Relaxed structures: Pm-3m LuPd(110) on P63/mmc La(0001)

4 cells of LuPd(110) on 5 of La(0001), with [001] along [1-100]; the film is strained by −2.4% and −4.3% in the plane and +3.7% along its normal. The learned potential PET-MAD placed the film on the substrate, for up to three pairs of terminations. DFT then relaxed up to 6 Å on each side of the interface, with the rest of the substrate held and the rest of the film rigid, and the same atoms of each slab alone.

The interface (20 La, 20 Lu and 20 Pd atoms), relaxed in r2SCAN+rVV10:
60
Lattice="0 6.4957 0 -9.3757 -3.2478 0 0 0 34.56" pbc="T T F"
La -9.372 -1.089 6.581
La -5.621 -1.089 6.581
La -7.496 2.159 6.581
La -3.746 2.159 6.581
La -1.871 5.407 6.581
La -7.489 -0.012 9.35
La -3.738 -0.012 9.35
La -9.364 3.236 9.35
La -5.613 3.236 9.35
La -1.863 3.236 9.35
La -9.27 -1.208 12.338
La -5.591 -1.228 12.347
La -7.428 2.103 12.514
La -3.551 2.076 12.477
La -1.911 5.339 12.492
La -7.441 -1.265 14.971
La -3.872 -1.34 15.22
La -1.645 1.964 15.171
La -5.324 1.885 15.465
La -0.144 5.198 15.494
Pd -5.081 -1.166 18.111
Lu -7.391 0.465 18.134
Pd -0.307 2.069 18.057
Lu -7.37 3.698 18.122
Lu -2.714 0.455 18.18
Lu -2.654 3.704 18.193
Pd -4.999 2.115 18.389
Pd -0.367 5.368 18.416
Pd -7.374 -1.142 20.529
Lu -5.047 0.473 20.641
Lu -0.337 0.514 20.642
Pd -7.374 2.121 20.606
Pd -2.696 2.107 20.619
Lu -0.329 3.718 20.648
Lu -5.035 3.758 20.641
Pd -2.678 5.365 20.625
Pd -5.03 -1.132 23.101
Lu -7.374 0.492 23.101
Lu -2.686 0.492 23.101
Pd -5.03 2.115 23.101
Pd -0.342 2.116 23.101
Lu -7.374 3.739 23.101
Lu -2.686 3.739 23.101
Pd -0.342 5.363 23.101
Lu -5.039 0.491 25.529
Lu -0.351 0.491 25.529
Lu -5.039 3.739 25.529
Lu -0.351 3.739 25.529
Pd -7.383 -1.131 25.706
Pd -7.383 2.117 25.706
Pd -2.695 2.117 25.706
Pd -2.695 5.365 25.706
Pd -5.051 -1.127 27.833
Pd -5.051 2.121 27.833
Pd -0.364 2.121 27.833
Pd -0.364 5.368 27.833
Lu -7.39 0.497 28.141
Lu -2.702 0.497 28.141
Lu -7.39 3.745 28.141
Lu -2.702 3.745 28.141

The strained slab of Pm-3m LuPd(110) alone (20 Lu and 20 Pd atoms), relaxed in r2SCAN+rVV10:
40
Lattice="0 6.4957 0 -9.3757 -3.2478 0 0 0 24" pbc="T T F"
Lu -7.373 0.665 7.017
Lu -2.685 0.665 7.018
Lu -7.373 3.913 7.018
Lu -2.685 3.913 7.018
Pd -5.03 -0.959 7.285
Pd -5.03 2.289 7.285
Pd -0.342 2.289 7.285
Pd -0.342 5.537 7.285
Pd -7.371 -0.96 9.434
Pd -7.371 2.288 9.434
Pd -2.684 2.288 9.434
Pd -2.684 5.536 9.434
Lu -5.027 0.664 9.551
Lu -0.339 0.664 9.551
Lu -5.027 3.912 9.551
Lu -0.339 3.912 9.551
Pd -5.021 -0.96 11.999
Lu -7.365 0.664 11.999
Lu -2.678 0.664 11.999
Pd -5.021 2.288 11.999
Pd -0.334 2.288 11.999
Lu -7.365 3.911 11.999
Lu -2.678 3.911 11.999
Pd -0.334 5.535 11.999
Lu -5.031 0.663 14.427
Lu -0.343 0.663 14.427
Lu -5.031 3.911 14.427
Lu -0.343 3.911 14.427
Pd -7.374 -0.959 14.604
Pd -7.374 2.289 14.604
Pd -2.686 2.289 14.604
Pd -2.686 5.537 14.604
Pd -5.043 -0.955 16.731
Pd -5.043 2.293 16.731
Pd -0.355 2.293 16.731
Pd -0.355 5.54 16.731
Lu -7.382 0.669 17.039
Lu -2.694 0.669 17.039
Lu -7.382 3.917 17.039
Lu -2.694 3.917 17.039
